Relaxed structures: F-43m ErNiSb(110) on Fd-3m Si(110)

3 cells of ErNiSb(110) on 4 of Si(110), with [1-1-2] along [1-10]; the film is strained by +0.3% and +0.3% in the plane and −0.1% along its normal. The learned potential PET-MAD placed the film on the substrate, for up to three pairs of terminations. DFT then relaxed up to 6 Å on each side of the interface, with the rest of the substrate held and the rest of the film rigid, and the same atoms of each slab alone.

The interface (30 Er, 8 H, 30 Ni, 30 Sb and 96 Si atoms), relaxed in r2SCAN+rVV10:
194
Lattice="7.6806 0 0 0 10.862 0 0 0 60.48" pbc="T T F"
H 0.008 2.223 7.912
H 3.848 2.223 7.912
H 1.932 4.58 7.912
H 5.772 4.58 7.912
H 0.008 7.654 7.912
H 3.848 7.654 7.912
H 1.932 10.011 7.912
H 5.772 10.011 7.912
Si 1.927 0.02 9.127
Si 5.768 0.02 9.127
Si 0.008 1.355 9.128
Si 3.849 1.355 9.128
Si 1.927 5.451 9.127
Si 5.768 5.451 9.127
Si 0.008 6.786 9.128
Si 3.849 6.786 9.128
Si 0.006 2.723 11.028
Si 3.846 2.723 11.028
Si 1.927 4.077 11.027
Si 5.767 4.077 11.027
Si 0.006 8.154 11.028
Si 3.846 8.154 11.028
Si 1.927 9.508 11.027
Si 5.767 9.508 11.027
Si 1.922 0.004 12.942
Si 5.763 0.004 12.942
Si 0.004 1.359 12.94
Si 3.844 1.359 12.94
Si 1.922 5.435 12.942
Si 5.763 5.435 12.942
Si 0.004 6.79 12.94
Si 3.844 6.79 12.94
Si 0 2.716 14.855
Si 3.84 2.716 14.855
Si 1.92 4.073 14.855
Si 5.76 4.073 14.855
Si 0 8.146 14.855
Si 3.84 8.146 14.855
Si 1.92 9.504 14.855
Si 5.76 9.504 14.855
Si 1.92 0 16.775
Si 5.76 0 16.775
Si 0 1.358 16.775
Si 3.84 1.358 16.775
Si 1.92 5.431 16.775
Si 5.76 5.431 16.775
Si 0 6.789 16.775
Si 3.84 6.789 16.775
Si 0 2.716 18.695
Si 3.84 2.716 18.695
Si 1.92 4.073 18.695
Si 5.76 4.073 18.695
Si 0 8.146 18.695
Si 3.84 8.146 18.695
Si 1.92 9.504 18.695
Si 5.76 9.504 18.695
Si 1.92 0 20.615
Si 5.76 0 20.615
Si 0 1.358 20.615
Si 3.84 1.358 20.615
Si 1.92 5.431 20.615
Si 5.76 5.431 20.615
Si 0 6.789 20.615
Si 3.84 6.789 20.615
Si 0 2.716 22.536
Si 3.84 2.716 22.536
Si 1.92 4.073 22.536
Si 5.76 4.073 22.536
Si 0 8.146 22.536
Si 3.84 8.146 22.536
Si 1.92 9.504 22.536
Si 5.76 9.504 22.536
Si 1.92 0 24.456
Si 5.76 0 24.456
Si 0 1.358 24.456
Si 3.84 1.358 24.456
Si 1.92 5.431 24.456
Si 5.76 5.431 24.456
Si 0 6.789 24.456
Si 3.84 6.789 24.456
Si 1.868 3.94 26.295
Si 3.855 8.232 26.307
Si 7.679 8.23 26.339
Si 7.614 2.617 26.432
Si 3.844 2.66 26.428
Si 5.749 4.032 26.358
Si 1.932 9.582 26.426
Si 5.764 9.588 26.444
Si 1.868 5.44 28.031
Si 3.801 6.709 28.035
Si 5.774 5.47 28.203
Si 7.651 6.843 28.19
Si 1.921 0.111 28.388
Si 3.887 1.434 28.487
Si 7.647 1.377 28.483
Si 5.715 10.751 28.551
Si 3.364 7.735 30.029
Si 1.705 9.358 30.097
Si 6.006 4.237 30.188
Si 1.981 4.557 30.15
Si 3.981 3.02 30.32
Si 7.576 7.856 30.302
Si 0.197 2.802 30.405
Si 5.449 9.18 30.458
Ni 1.725 6.51 31.47
Er 7.425 10.733 32.244
Er 4.791 7.146 32.441
Sb 7.264 5.245 32.468
Sb 4.855 1.673 32.587
Ni 7.369 2.506 32.604
Er 2.204 3.556 32.641
Sb 2.403 9.083 32.635
Ni 4.895 9.905 32.571
Er 1.038 7.104 34.561
Sb 0.949 1.657 34.711
Ni 3.565 2.594 34.748
Ni 6.151 6.258 34.654
Sb 6.146 8.977 34.656
Ni 0.983 9.848 34.653
Er 6.11 3.511 34.774
Sb 3.599 5.319 34.762
Er 3.566 10.808 34.798
Sb 4.841 1.715 36.949
Ni 7.399 2.609 36.932
Er 2.264 3.519 36.913
Sb 7.415 5.357 36.885
Ni 2.262 6.258 36.897
Er 4.852 7.158 36.898
Sb 2.256 8.931 36.884
Ni 4.846 9.849 36.928
Er 7.392 10.75 36.908
Sb 0.997 1.713 39.107
Ni 3.556 2.618 39.108
Er 6.114 3.524 39.108
Sb 3.557 5.333 39.107
Ni 6.116 6.239 39.108
Er 0.994 7.145 39.108
Sb 6.117 8.954 39.107
Ni 0.996 9.86 39.108
Er 3.554 10.765 39.108
Sb 4.837 1.713 41.315
Ni 7.396 2.618 41.316
Er 2.274 3.524 41.316
Sb 7.397 5.333 41.315
Ni 2.276 6.239 41.316
Er 4.834 7.145 41.316
Sb 2.277 8.954 41.315
Ni 4.836 9.86 41.316
Er 7.394 10.765 41.316
Sb 0.997 1.713 43.522
Ni 3.556 2.618 43.523
Er 6.114 3.524 43.523
Sb 3.557 5.333 43.522
Ni 6.116 6.239 43.523
Er 0.994 7.145 43.523
Sb 6.117 8.954 43.522
Ni 0.996 9.86 43.523
Er 3.554 10.765 43.523
Sb 4.837 1.713 45.729
Ni 7.396 2.618 45.73
Er 2.274 3.524 45.73
Sb 7.397 5.333 45.729
Ni 2.276 6.239 45.73
Er 4.834 7.145 45.73
Sb 2.277 8.954 45.729
Ni 4.836 9.86 45.73
Er 7.394 10.765 45.73
Sb 0.997 1.713 47.937
Ni 3.556 2.618 47.938
Er 6.114 3.524 47.938
Sb 3.557 5.333 47.937
Ni 6.116 6.239 47.938
Er 0.994 7.145 47.938
Sb 6.117 8.954 47.937
Ni 0.996 9.86 47.938
Er 3.554 10.765 47.938
Sb 4.845 1.706 50.194
Ni 7.375 2.632 50.178
Er 2.273 3.524 50.173
Sb 7.406 5.326 50.194
Ni 2.255 6.252 50.178
Er 4.833 7.145 50.173
Sb 2.285 8.947 50.194
Ni 4.815 9.873 50.178
Er 7.393 10.765 50.173
Ni 3.502 2.651 52.241
Ni 6.063 6.272 52.241
Ni 0.942 9.893 52.241
Er 6.154 3.495 52.439
Er 1.034 7.115 52.439
Er 3.594 10.736 52.439
Sb 1.041 1.677 52.489
Sb 3.601 5.298 52.489
Sb 6.161 8.918 52.489

The strained slab of F-43m ErNiSb(110) alone (30 Er, 30 Ni and 30 Sb atoms), relaxed in r2SCAN+rVV10:
90
Lattice="7.6806 0 0 0 10.862 0 0 0 33.6" pbc="T T F"
Sb 4.814 1.716 6.809
Sb 7.374 5.337 6.809
Sb 2.254 8.957 6.809
Er 2.239 3.536 6.922
Er 4.799 7.157 6.922
Er 7.359 10.777 6.922
Ni 7.333 2.649 7.093
Ni 2.213 6.27 7.093
Ni 4.773 9.89 7.093
Sb 0.971 1.718 9.086
Ni 3.469 2.672 9.099
Er 6.074 3.542 9.084
Sb 3.531 5.339 9.086
Ni 6.029 6.292 9.098
Er 0.953 7.163 9.084
Sb 6.091 8.96 9.086
Ni 0.908 9.913 9.098
Er 3.513 10.784 9.084
Sb 4.791 1.734 11.298
Ni 7.365 2.632 11.305
Er 2.228 3.548 11.297
Sb 7.351 5.354 11.298
Ni 2.244 6.253 11.305
Er 4.788 7.168 11.297
Sb 2.231 8.975 11.298
Ni 4.804 9.874 11.305
Er 7.349 10.789 11.297
Sb 0.959 1.73 13.499
Ni 3.518 2.636 13.5
Er 6.076 3.542 13.5
Sb 3.519 5.351 13.499
Ni 6.078 6.257 13.5
Er 0.956 7.162 13.5
Sb 6.079 8.972 13.499
Ni 0.957 9.877 13.5
Er 3.516 10.783 13.5
Sb 4.799 1.73 15.706
Ni 7.358 2.636 15.707
Er 2.236 3.542 15.707
Sb 7.359 5.351 15.706
Ni 2.238 6.257 15.707
Er 4.796 7.162 15.707
Sb 2.239 8.972 15.706
Ni 4.798 9.877 15.707
Er 7.356 10.783 15.707
Sb 0.959 1.73 17.914
Ni 3.518 2.636 17.915
Er 6.076 3.542 17.915
Sb 3.519 5.351 17.914
Ni 6.078 6.257 17.915
Er 0.956 7.162 17.915
Sb 6.079 8.972 17.914
Ni 0.957 9.877 17.915
Er 3.516 10.783 17.915
Sb 4.799 1.73 20.121
Ni 7.358 2.636 20.122
Er 2.236 3.542 20.122
Sb 7.359 5.351 20.121
Ni 2.238 6.257 20.122
Er 4.796 7.162 20.122
Sb 2.239 8.972 20.121
Ni 4.798 9.877 20.122
Er 7.356 10.783 20.122
Sb 0.959 1.73 22.329
Ni 3.518 2.636 22.33
Er 6.076 3.542 22.33
Sb 3.519 5.351 22.329
Ni 6.078 6.257 22.33
Er 0.956 7.162 22.33
Sb 6.079 8.972 22.329
Ni 0.957 9.877 22.33
Er 3.516 10.783 22.33
Sb 4.807 1.723 24.586
Ni 7.337 2.649 24.57
Er 2.235 3.542 24.565
Sb 7.367 5.344 24.586
Ni 2.217 6.27 24.57
Er 4.795 7.162 24.565
Sb 2.247 8.965 24.586
Ni 4.777 9.891 24.57
Er 7.355 10.783 24.565
Ni 3.464 2.669 26.633
Ni 6.024 6.29 26.633
Ni 0.904 9.91 26.633
Er 6.116 3.512 26.831
Er 0.996 7.133 26.831
Er 3.556 10.754 26.831
Sb 1.003 1.695 26.881
Sb 3.563 5.315 26.881
Sb 6.123 8.936 26.881
